Relaxed point defects in NaGaO2 (Pbca)

Each is one defect in a periodic cell, named by the atoms that it adds and removes. Nearby atoms may have rearranged, and its site needn't be the most stable one. Unless it was free, the lattice is the bulk crystal's, which may come from another functional.

One interstitial Se atom (Ga32Na32O64Se), relaxed in r2SCAN with the lattice free:
129
Lattice="-10.6293 -0.0132 -0.0407 5.3014 -10.6263 0.0475 -10.5601 10.5828 14.7515" pbc="T T T"
O -4.502 -2.964 0.634
O 0.778 -3.037 0.603
O 1.888 -8.139 0.676
O -3.387 -7.97 0.763
Na 1.492 -5.308 0.913
Ga -1.041 -3.13 0.945
Ga -6.33 -3.033 0.89
Na -4.168 0.219 0.867
Na -9.255 0.379 0.902
Ga 3.698 -8.282 1.036
Ga -1.557 -8.18 1.008
Na -3.834 -5.245 0.971
O -6.482 0.622 1.139
O -6.879 -4.771 1.238
O -1.573 -4.846 1.295
O -0.919 0.671 1.386
O -6.814 -2.077 2.388
O -1.458 -2.1 2.419
O -1.11 -7.462 2.642
O -6.587 -7.397 2.57
Na -8.914 -3.019 2.734
Ga -6.923 -0.265 2.704
Na -4.384 -8.185 2.846
Ga -6.374 -5.581 2.813
Na -3.612 -2.986 2.801
Ga -1.568 -0.293 2.805
Na 1.095 -8.148 2.889
Ga -1.023 -5.64 2.868
O -4.603 -5.137 3.11
O 0.738 -5.135 3.141
O -3.332 0.224 3.056
O -8.653 0.284 3.091
O -1.96 -5.062 4.337
O -7.25 -5.014 4.326
O -11.332 0.066 4.342
O -6.021 0.124 4.259
Na -0.949 -2.853 4.571
Na -6.339 -2.813 4.56
Ga -9.531 -0.298 4.606
Ga -4.25 -0.288 4.578
Na -7.101 2.237 4.565
Na -12.27 2.314 4.59
Ga -8.982 -5.568 4.653
Ga -3.712 -5.575 4.663
O -9.33 -2.118 4.842
O -4.096 -2.1 4.877
O -9.204 3.237 4.897
O -3.739 3.255 4.944
O -8.996 0.594 6.13
O -3.788 0.578 6.138
O -9.489 -4.708 6.204
O -4.202 -4.693 6.203
Na -1.152 -5.091 6.449
Na -12.157 0.082 6.44
Ga -9.601 2.326 6.45
Ga -4.282 2.345 6.445
Na -6.479 -5.107 6.492
Ga -8.957 -2.942 6.455
Ga -3.673 -2.93 6.472
Na -6.726 0.111 6.461
O -1.834 -2.846 6.707
O -11.43 2.304 6.729
O -6.117 2.422 6.662
O -7.128 -2.847 6.752
O -9.816 -2.346 7.967
O -14.114 2.788 8.007
O -8.775 2.862 8.005
O -4.466 -2.403 8.057
Ga -11.647 -2.337 8.232
Ga -6.934 2.96 8.222
Ga -6.298 -2.366 8.329
Na -9.096 -0.128 8.319
Na -3.876 -0.102 8.341
Ga -12.283 2.859 8.265
Na -14.772 5.018 8.259
Na -9.396 5.145 8.261
O -6.444 4.737 8.501
O -12.253 -0.622 8.572
O -6.801 -0.602 8.64
O -11.676 4.602 8.564
O -6.776 -3.305 9.842
O -12.054 -3.21 9.799
O -11.895 1.996 9.846
O -6.492 2.119 9.787
Ga -6.879 5.634 10.047
Na -8.943 -2.428 10.118
Ga -11.718 0.183 10.141
Na -9.839 2.961 10.056
Ga -12.206 5.5 10.09
Ga -6.342 0.33 10.169
Na -3.513 -2.234 10.258
Na -14.848 2.736 10.295
O -13.966 5.023 10.39
O -8.62 5.058 10.412
O -9.959 -0.321 10.455
O -4.591 -0.111 10.577
Na -7.456 3.355 11.531
O -12.61 -0.398 11.64
O -7.343 -0.242 11.636
O -11.279 5.034 11.623
O -16.628 5.172 11.566
Ga -14.852 5.56 11.904
Ga -9.533 5.556 11.946
Na -11.656 8.146 11.897
Na -16.807 8.154 11.869
Ga -9.128 0.214 12.02
Na -11.946 2.74 12.038
Ga -14.312 0.238 12.113
O -9.591 2.001 12.2
O -14.63 7.368 12.181
O -9.436 7.367 12.242
O -14.059 2.04 12.44
Se -6.534 1.396 12.999
O -8.865 4.605 13.393
O -14.396 4.771 13.507
O -9.553 -0.72 13.56
O -14.564 -0.71 13.69
Na -11.877 -0.363 13.847
Ga -9.496 2.899 13.823
Na -17.266 5.139 13.78
Na -12.117 5.191 13.781
Ga -19.513 8.101 13.797
Ga -14.272 8.158 13.808
Ga -14.674 2.986 13.865
O -17.687 7.931 14.021
O -12.444 7.924 14.103
O -16.524 2.913 14.258
O -11.288 3.06 14.271
Na -11.429 9.887 14.361
